Relaxed structures from a DFT study of these cases:
- isopropanol adsorbed on bare Ru(0001)
- the reaction iPrOH → C3H7O* + H* (by C-H scission; iPrOH = isopropanol) on bare Ru(0001)
- the reaction iPrOH → OiPr* + H* (by O-H scission; iPrOH = isopropanol) on bare Ru(0001)

They can include metastable forms and reference structures, such as a clean host or a free molecule. Learned potentials proposed many of the starting structures, and made any amorphous part.

A slab (C3H8ORu64), relaxed in r2SCAN+rVV10 with the first 32 atoms held:
76
Lattice="10.788 0 0 -5.394 9.3427 0 0 0 25" pbc="T T F"
Ru 0 1.557 6
Ru 2.697 1.557 6
Ru 5.394 1.557 6
Ru 8.091 1.557 6
Ru -1.348 3.893 6
Ru 1.348 3.893 6
Ru 4.045 3.893 6
Ru 6.743 3.893 6
Ru -2.697 6.228 6
Ru 0 6.228 6
Ru 2.697 6.228 6
Ru 5.394 6.228 6
Ru -4.045 8.564 6
Ru -1.348 8.564 6
Ru 1.348 8.564 6
Ru 4.045 8.564 6
Ru 1.348 0.779 8.126
Ru 4.045 0.779 8.126
Ru 6.743 0.779 8.126
Ru 9.44 0.779 8.126
Ru 0 3.114 8.126
Ru 2.697 3.114 8.126
Ru 5.394 3.114 8.126
Ru 8.091 3.114 8.126
Ru -1.348 5.45 8.126
Ru 1.348 5.45 8.126
Ru 4.045 5.45 8.126
Ru 6.743 5.45 8.126
Ru -2.697 7.786 8.126
Ru 0 7.786 8.126
Ru 2.697 7.786 8.126
Ru 5.394 7.786 8.126
Ru 1.345 3.893 10.249
Ru 6.741 3.894 10.25
Ru -1.352 8.566 10.247
Ru 4.042 8.567 10.25
Ru -0.004 1.56 10.257
Ru 2.694 1.559 10.257
Ru 5.391 1.558 10.252
Ru 8.09 1.558 10.256
Ru -1.348 3.892 10.256
Ru 4.042 3.893 10.258
Ru -2.699 6.231 10.251
Ru 0 6.23 10.254
Ru 2.694 6.231 10.253
Ru 5.39 6.232 10.258
Ru -4.047 8.566 10.256
Ru 1.347 8.564 10.253
Ru 1.338 0.779 12.342
Ru 4.067 0.779 12.294
Ru 6.733 0.777 12.303
Ru 9.407 0.787 12.3
Ru -0.015 3.138 12.299
Ru 2.707 3.132 12.3
Ru 5.389 3.112 12.304
Ru 8.088 3.118 12.301
Ru 1.346 5.447 12.305
Ru -1.35 5.454 12.304
Ru 4.037 5.451 12.305
Ru 6.742 5.454 12.302
Ru -2.682 7.765 12.294
Ru -0.01 7.793 12.307
Ru 2.694 7.786 12.304
Ru 5.384 7.761 12.3
O 1.403 0.712 14.581
H 5.711 8.283 14.646
H 2.326 0.431 14.684
H 9.599 0.934 14.762
C -4.844 9.129 15.324
C 10.074 0.526 15.667
H 3.962 9.192 16.132
H -3.179 8.08 16.206
H -0.507 1.362 16.338
C -4.083 8.609 16.52
H 6.085 7.905 17.075
H 1.589 0.086 17.187

A slab (C3H8ORu64), relaxed in r2SCAN+rVV10 with the first 32 atoms held:
76
Lattice="10.788 0 0 -5.394 9.3427 0 0 0 25" pbc="T T F"
Ru 0 1.557 6
Ru 2.697 1.557 6
Ru 5.394 1.557 6
Ru 8.091 1.557 6
Ru -1.348 3.893 6
Ru 1.348 3.893 6
Ru 4.045 3.893 6
Ru 6.743 3.893 6
Ru -2.697 6.228 6
Ru 0 6.228 6
Ru 2.697 6.228 6
Ru 5.394 6.228 6
Ru -4.045 8.564 6
Ru -1.348 8.564 6
Ru 1.348 8.564 6
Ru 4.045 8.564 6
Ru 1.348 0.779 8.126
Ru 4.045 0.779 8.126
Ru 6.743 0.779 8.126
Ru 9.44 0.779 8.126
Ru 0 3.114 8.126
Ru 2.697 3.114 8.126
Ru 5.394 3.114 8.126
Ru 8.091 3.114 8.126
Ru -1.348 5.45 8.126
Ru 1.348 5.45 8.126
Ru 4.045 5.45 8.126
Ru 6.743 5.45 8.126
Ru -2.697 7.786 8.126
Ru 0 7.786 8.126
Ru 2.697 7.786 8.126
Ru 5.394 7.786 8.126
Ru 1.345 3.892 10.25
Ru 6.741 3.894 10.25
Ru -1.353 8.566 10.247
Ru 4.042 8.566 10.25
Ru -0.003 1.561 10.258
Ru 2.694 1.559 10.258
Ru 5.391 1.558 10.251
Ru 8.089 1.559 10.257
Ru -1.348 3.892 10.256
Ru 4.041 3.894 10.258
Ru -2.699 6.231 10.251
Ru 0 6.23 10.253
Ru 2.694 6.231 10.253
Ru 5.39 6.231 10.259
Ru -4.047 8.567 10.256
Ru 1.348 8.564 10.252
Ru 1.339 0.778 12.342
Ru 4.068 0.778 12.294
Ru 6.732 0.777 12.304
Ru 9.409 0.786 12.301
Ru -0.014 3.14 12.299
Ru 2.707 3.133 12.3
Ru 5.39 3.113 12.303
Ru 8.087 3.119 12.302
Ru 1.346 5.447 12.306
Ru -1.351 5.453 12.305
Ru 4.038 5.452 12.305
Ru 6.742 5.454 12.303
Ru -2.682 7.766 12.294
Ru -0.009 7.794 12.307
Ru 2.693 7.785 12.304
Ru 5.384 7.763 12.301
O 1.416 0.701 14.581
H 5.677 8.301 14.645
H 2.332 0.397 14.676
H 9.635 1.009 14.779
C -4.85 9.137 15.325
C 10.09 0.569 15.677
H 3.956 9.252 16.131
H -3.216 8.027 16.186
H -0.465 1.386 16.363
C -4.095 8.589 16.512
H 6.053 7.908 17.074
H 1.614 0.055 17.175

A slab (C3H8ORu64), relaxed in r2SCAN+rVV10 with the first 32 atoms held:
76
Lattice="10.788 0 0 -5.394 9.3427 0 0 0 25" pbc="T T F"
Ru 0 1.557 6
Ru 2.697 1.557 6
Ru 5.394 1.557 6
Ru 8.091 1.557 6
Ru -1.348 3.893 6
Ru 1.348 3.893 6
Ru 4.045 3.893 6
Ru 6.743 3.893 6
Ru -2.697 6.228 6
Ru 0 6.228 6
Ru 2.697 6.228 6
Ru 5.394 6.228 6
Ru -4.045 8.564 6
Ru -1.348 8.564 6
Ru 1.348 8.564 6
Ru 4.045 8.564 6
Ru 1.348 0.779 8.126
Ru 4.045 0.779 8.126
Ru 6.743 0.779 8.126
Ru 9.44 0.779 8.126
Ru 0 3.114 8.126
Ru 2.697 3.114 8.126
Ru 5.394 3.114 8.126
Ru 8.091 3.114 8.126
Ru -1.348 5.45 8.126
Ru 1.348 5.45 8.126
Ru 4.045 5.45 8.126
Ru 6.743 5.45 8.126
Ru -2.697 7.786 8.126
Ru 0 7.786 8.126
Ru 2.697 7.786 8.126
Ru 5.394 7.786 8.126
Ru -1.351 3.895 10.25
Ru 4.045 3.895 10.246
Ru -4.046 8.566 10.25
Ru 1.347 8.564 10.25
Ru -0.001 1.559 10.253
Ru 2.693 1.558 10.253
Ru 5.391 1.559 10.251
Ru 8.089 1.561 10.258
Ru 1.346 3.893 10.254
Ru 6.742 3.894 10.257
Ru -2.698 6.229 10.257
Ru -0.005 6.229 10.256
Ru 2.696 6.23 10.252
Ru 5.392 6.229 10.255
Ru -1.35 8.566 10.256
Ru 4.045 8.565 10.259
Ru 1.344 0.782 12.304
Ru 4.042 0.788 12.304
Ru 6.737 0.785 12.303
Ru 9.437 0.786 12.305
Ru -0.007 3.118 12.306
Ru 2.702 3.12 12.306
Ru 5.378 3.095 12.295
Ru 8.096 3.096 12.3
Ru 4.013 5.447 12.292
Ru -1.327 5.451 12.299
Ru 1.345 5.451 12.305
Ru 6.738 5.459 12.342
Ru -2.68 7.808 12.299
Ru -0.001 7.786 12.302
Ru 2.694 7.783 12.303
Ru 5.374 7.806 12.301
O 6.625 5.445 14.579
H 5.686 7.3 14.61
H 5.909 4.798 14.68
H -2.616 7.519 14.798
C 6.262 6.658 15.308
C -3.243 7.347 15.685
H 4.461 5.803 16.129
H -3.454 8.319 16.132
H -2.666 6.738 16.385
C 5.377 6.29 16.475
H 5.089 7.191 17.019
H 5.902 5.622 17.162

A slab (C3H8ORu64), relaxed in r2SCAN+rVV10 with the first 32 atoms held:
76
Lattice="10.788 0 0 -5.394 9.3427 0 0 0 25" pbc="T T F"
Ru 0 1.557 6
Ru 2.697 1.557 6
Ru 5.394 1.557 6
Ru 8.091 1.557 6
Ru -1.348 3.893 6
Ru 1.348 3.893 6
Ru 4.045 3.893 6
Ru 6.743 3.893 6
Ru -2.697 6.228 6
Ru 0 6.228 6
Ru 2.697 6.228 6
Ru 5.394 6.228 6
Ru -4.045 8.564 6
Ru -1.348 8.564 6
Ru 1.348 8.564 6
Ru 4.045 8.564 6
Ru 1.348 0.779 8.126
Ru 4.045 0.779 8.126
Ru 6.743 0.779 8.126
Ru 9.44 0.779 8.126
Ru 0 3.114 8.126
Ru 2.697 3.114 8.126
Ru 5.394 3.114 8.126
Ru 8.091 3.114 8.126
Ru -1.348 5.45 8.126
Ru 1.348 5.45 8.126
Ru 4.045 5.45 8.126
Ru 6.743 5.45 8.126
Ru -2.697 7.786 8.126
Ru 0 7.786 8.126
Ru 2.697 7.786 8.126
Ru 5.394 7.786 8.126
Ru 1.345 3.893 10.247
Ru 6.742 3.896 10.249
Ru -1.351 8.565 10.247
Ru -0.003 1.559 10.259
Ru 2.693 1.558 10.258
Ru 5.391 1.557 10.254
Ru 8.092 1.557 10.257
Ru -1.349 3.893 10.257
Ru 4.042 3.894 10.252
Ru -2.699 6.231 10.258
Ru -0.001 6.231 10.253
Ru 2.694 6.23 10.252
Ru 5.392 6.23 10.256
Ru -4.049 8.565 10.254
Ru 1.346 8.564 10.253
Ru 4.044 8.567 10.251
Ru 1.345 0.778 12.344
Ru 4.074 0.792 12.293
Ru 6.739 0.775 12.306
Ru 9.413 0.786 12.3
Ru -0.012 3.135 12.3
Ru 2.71 3.138 12.296
Ru 5.385 3.115 12.303
Ru 8.09 3.117 12.303
Ru 1.346 5.446 12.307
Ru 4.039 5.448 12.303
Ru 6.741 5.45 12.302
Ru -1.348 5.45 12.306
Ru -2.689 7.769 12.3
Ru -0.005 7.792 12.306
Ru 2.693 7.789 12.303
Ru 5.373 7.765 12.3
O 1.5 0.776 14.583
H -2.95 8.264 14.575
H 2.225 1.417 14.663
H 5.352 8.047 14.8
C -3.516 8.899 15.291
C 5.996 8.201 15.678
H 3.693 0.399 16.089
H 6.216 7.22 16.1
H 5.434 8.795 16.402
C -2.611 9.251 16.446
H -2.314 8.344 16.974
H 2.271 0.569 17.149

A slab (C3H8ORu64), relaxed in r2SCAN+rVV10 with the first 32 atoms held:
76
Lattice="10.788 0 0 -5.394 9.3427 0 0 0 25" pbc="T T F"
Ru 0 1.557 6
Ru 2.697 1.557 6
Ru 5.394 1.557 6
Ru 8.091 1.557 6
Ru -1.348 3.893 6
Ru 1.348 3.893 6
Ru 4.045 3.893 6
Ru 6.743 3.893 6
Ru -2.697 6.228 6
Ru 0 6.228 6
Ru 2.697 6.228 6
Ru 5.394 6.228 6
Ru -4.045 8.564 6
Ru -1.348 8.564 6
Ru 1.348 8.564 6
Ru 4.045 8.564 6
Ru 1.348 0.779 8.126
Ru 4.045 0.779 8.126
Ru 6.743 0.779 8.126
Ru 9.44 0.779 8.126
Ru 0 3.114 8.126
Ru 2.697 3.114 8.126
Ru 5.394 3.114 8.126
Ru 8.091 3.114 8.126
Ru -1.348 5.45 8.126
Ru 1.348 5.45 8.126
Ru 4.045 5.45 8.126
Ru 6.743 5.45 8.126
Ru -2.697 7.786 8.126
Ru 0 7.786 8.126
Ru 2.697 7.786 8.126
Ru 5.394 7.786 8.126
Ru 1.346 3.893 10.248
Ru 6.74 3.894 10.249
Ru -1.35 8.565 10.249
Ru 4.045 8.566 10.248
Ru -0.004 1.558 10.257
Ru 2.695 1.558 10.253
Ru 5.39 1.557 10.257
Ru 8.091 1.558 10.253
Ru -1.348 3.893 10.259
Ru 4.042 3.894 10.257
Ru -2.699 6.23 10.256
Ru -0.001 6.231 10.253
Ru 2.694 6.23 10.254
Ru 5.392 6.231 10.252
Ru -4.047 8.566 10.26
Ru 1.346 8.564 10.254
Ru 1.348 0.778 12.339
Ru 4.067 0.785 12.299
Ru 6.742 0.778 12.306
Ru 9.411 0.777 12.297
Ru -0.02 3.134 12.298
Ru 2.713 3.14 12.295
Ru 5.387 3.116 12.303
Ru 8.091 3.114 12.303
Ru 1.344 5.446 12.305
Ru -1.348 5.454 12.305
Ru 4.041 5.455 12.305
Ru 6.737 5.454 12.302
Ru -2.691 7.761 12.298
Ru -0.006 7.789 12.306
Ru 2.701 7.792 12.307
Ru 5.376 7.769 12.298
O 1.341 0.914 14.545
H 3.352 0.818 14.75
H 0.56 0.45 14.878
H -2.926 7.86 14.988
C 2.489 0.636 15.409
C -2.92 8.537 15.851
H 2.481 2.657 16.137
H -2.032 8.315 16.445
C 2.491 1.642 16.536
H -3.802 8.323 16.463
H 3.388 1.516 17.146
H 1.617 1.509 17.178

A slab (C3H8ORu64), relaxed in r2SCAN+rVV10 with the first 32 atoms held:
76
Lattice="10.788 0 0 -5.394 9.3427 0 0 0 25" pbc="T T F"
Ru 0 1.557 6
Ru 2.697 1.557 6
Ru 5.394 1.557 6
Ru 8.091 1.557 6
Ru -1.348 3.893 6
Ru 1.348 3.893 6
Ru 4.045 3.893 6
Ru 6.743 3.893 6
Ru -2.697 6.228 6
Ru 0 6.228 6
Ru 2.697 6.228 6
Ru 5.394 6.228 6
Ru -4.045 8.564 6
Ru -1.348 8.564 6
Ru 1.348 8.564 6
Ru 4.045 8.564 6
Ru 1.348 0.779 8.126
Ru 4.045 0.779 8.126
Ru 6.743 0.779 8.126
Ru 9.44 0.779 8.126
Ru 0 3.114 8.126
Ru 2.697 3.114 8.126
Ru 5.394 3.114 8.126
Ru 8.091 3.114 8.126
Ru -1.348 5.45 8.126
Ru 1.348 5.45 8.126
Ru 4.045 5.45 8.126
Ru 6.743 5.45 8.126
Ru -2.697 7.786 8.126
Ru 0 7.786 8.126
Ru 2.697 7.786 8.126
Ru 5.394 7.786 8.126
Ru -1.353 3.895 10.249
Ru 4.043 3.894 10.247
Ru -4.047 8.565 10.247
Ru 0 1.558 10.253
Ru 2.695 1.557 10.259
Ru 5.393 1.557 10.255
Ru 8.087 1.559 10.255
Ru 1.347 3.894 10.255
Ru 6.74 3.895 10.257
Ru -2.701 6.231 10.257
Ru -0.002 6.234 10.257
Ru 2.696 6.229 10.254
Ru 5.39 6.23 10.253
Ru -1.349 8.565 10.26
Ru 1.345 8.565 10.251
Ru 4.044 8.565 10.252
Ru 1.316 0.783 12.297
Ru 4.043 0.781 12.345
Ru 6.767 0.776 12.299
Ru 9.44 0.778 12.303
Ru 0 3.112 12.303
Ru 2.669 3.139 12.294
Ru 5.402 3.136 12.3
Ru 8.087 3.118 12.302
Ru 4.039 5.446 12.307
Ru -1.354 5.455 12.303
Ru 1.348 5.454 12.306
Ru 6.737 5.455 12.305
Ru -2.711 7.771 12.3
Ru 0.004 7.765 12.299
Ru 2.693 7.786 12.303
Ru 5.396 7.792 12.307
O 3.957 0.896 14.581
H 5.113 2.625 14.624
H 3.045 1.223 14.654
H 6.527 0.569 14.809
C 4.834 1.805 15.317
C 6.063 1.024 15.695
H 3.184 2.924 16.141
H 6.803 1.683 16.152
H 5.811 0.22 16.389
C 4.074 2.388 16.485
H 4.704 3.101 17.019
H 3.773 1.601 17.18

A slab (C3H8ORu64), relaxed in r2SCAN+rVV10 with the first 32 atoms held:
76
Lattice="10.788 0 0 -5.394 9.3427 0 0 0 25" pbc="T T F"
Ru 0 1.557 6
Ru 2.697 1.557 6
Ru 5.394 1.557 6
Ru 8.091 1.557 6
Ru -1.348 3.893 6
Ru 1.348 3.893 6
Ru 4.045 3.893 6
Ru 6.743 3.893 6
Ru -2.697 6.228 6
Ru 0 6.228 6
Ru 2.697 6.228 6
Ru 5.394 6.228 6
Ru -4.045 8.564 6
Ru -1.348 8.564 6
Ru 1.348 8.564 6
Ru 4.045 8.564 6
Ru 1.348 0.779 8.126
Ru 4.045 0.779 8.126
Ru 6.743 0.779 8.126
Ru 9.44 0.779 8.126
Ru 0 3.114 8.126
Ru 2.697 3.114 8.126
Ru 5.394 3.114 8.126
Ru 8.091 3.114 8.126
Ru -1.348 5.45 8.126
Ru 1.348 5.45 8.126
Ru 4.045 5.45 8.126
Ru 6.743 5.45 8.126
Ru -2.697 7.786 8.126
Ru 0 7.786 8.126
Ru 2.697 7.786 8.126
Ru 5.394 7.786 8.126
Ru 8.091 1.547 10.246
Ru 0.002 6.231 10.245
Ru 5.387 6.234 10.244
Ru -1.35 8.568 10.243
Ru 4.038 8.564 10.235
Ru -0.01 1.552 10.251
Ru 2.697 1.561 10.25
Ru 5.389 1.558 10.254
Ru -1.351 3.9 10.253
Ru 1.345 3.903 10.254
Ru 4.038 3.894 10.252
Ru 6.738 3.901 10.259
Ru -2.696 6.232 10.266
Ru 2.691 6.231 10.262
Ru -4.052 8.56 10.25
Ru 1.347 8.566 10.253
Ru 1.364 0.758 12.316
Ru 4.071 0.787 12.292
Ru 6.72 0.777 12.299
Ru -0.004 3.099 12.329
Ru 2.716 3.141 12.292
Ru 5.367 3.112 12.301
Ru 8.037 3.123 12.297
Ru 4.038 5.449 12.303
Ru -1.346 5.483 12.322
Ru 1.354 5.468 12.305
Ru 6.717 5.479 12.326
Ru -2.686 7.78 12.291
Ru -0.011 7.793 12.307
Ru 2.696 7.795 12.301
Ru 5.379 7.769 12.29
Ru 9.453 0.84 12.355
H 8.073 4.688 13.381
C -0.852 1.862 14.206
H -0.383 2.918 14.225
O 1.328 0.79 14.52
H 1.92 1.531 14.725
H 8.978 2.063 14.702
C 0.032 1.042 15.139
H 10.385 0.047 15.264
H 0.728 2.682 16.355
C 0.269 1.697 16.486
H -0.679 1.838 17.006
H 0.918 1.081 17.11

A slab (C3H8ORu64), relaxed in r2SCAN+rVV10 with the first 32 atoms held:
76
Lattice="10.788 0 0 -5.394 9.3427 0 0 0 25" pbc="T T F"
Ru 0 1.557 6
Ru 2.697 1.557 6
Ru 5.394 1.557 6
Ru 8.091 1.557 6
Ru -1.348 3.893 6
Ru 1.348 3.893 6
Ru 4.045 3.893 6
Ru 6.743 3.893 6
Ru -2.697 6.228 6
Ru 0 6.228 6
Ru 2.697 6.228 6
Ru 5.394 6.228 6
Ru -4.045 8.564 6
Ru -1.348 8.564 6
Ru 1.348 8.564 6
Ru 4.045 8.564 6
Ru 1.348 0.779 8.126
Ru 4.045 0.779 8.126
Ru 6.743 0.779 8.126
Ru 9.44 0.779 8.126
Ru 0 3.114 8.126
Ru 2.697 3.114 8.126
Ru 5.394 3.114 8.126
Ru 8.091 3.114 8.126
Ru -1.348 5.45 8.126
Ru 1.348 5.45 8.126
Ru 4.045 5.45 8.126
Ru 6.743 5.45 8.126
Ru -2.697 7.786 8.126
Ru 0 7.786 8.126
Ru 2.697 7.786 8.126
Ru 5.394 7.786 8.126
Ru -0.002 1.558 10.219
Ru 4.047 3.897 10.248
Ru 6.735 3.897 10.25
Ru 5.391 6.224 10.248
Ru 1.348 8.567 10.244
Ru 2.695 1.548 10.259
Ru 8.086 1.549 10.264
Ru 5.391 1.559 10.253
Ru -1.345 3.894 10.254
Ru 1.338 3.9 10.258
Ru -2.7 6.23 10.259
Ru -0.003 6.232 10.256
Ru 2.693 6.23 10.252
Ru -4.043 8.571 10.253
Ru -1.349 8.563 10.256
Ru 4.034 8.568 10.263
Ru 1.357 0.777 12.334
Ru 4.039 0.791 12.302
Ru 6.735 0.779 12.301
Ru 9.419 0.769 12.334
Ru 0 3.129 12.331
Ru 2.73 3.137 12.289
Ru 5.389 3.112 12.301
Ru 8.046 3.139 12.291
Ru -1.349 5.439 12.323
Ru 1.351 5.445 12.303
Ru 6.73 5.448 12.303
Ru 4.037 5.454 12.301
Ru 5.39 7.738 12.29
Ru -2.712 7.798 12.323
Ru 0.012 7.796 12.328
Ru 2.689 7.785 12.301
H -1.354 7.006 13.383
O -0.009 1.556 13.779
C -0.031 1.537 15.236
H 8.631 1.831 15.341
H -1.214 3.338 15.319
H -4.542 8.915 15.297
H 4.47 8.929 15.34
H 0.893 2.044 15.538
C -0.022 0.097 15.691
C -1.242 2.314 15.7
H 0.005 0.047 16.782
H -1.271 2.347 16.791
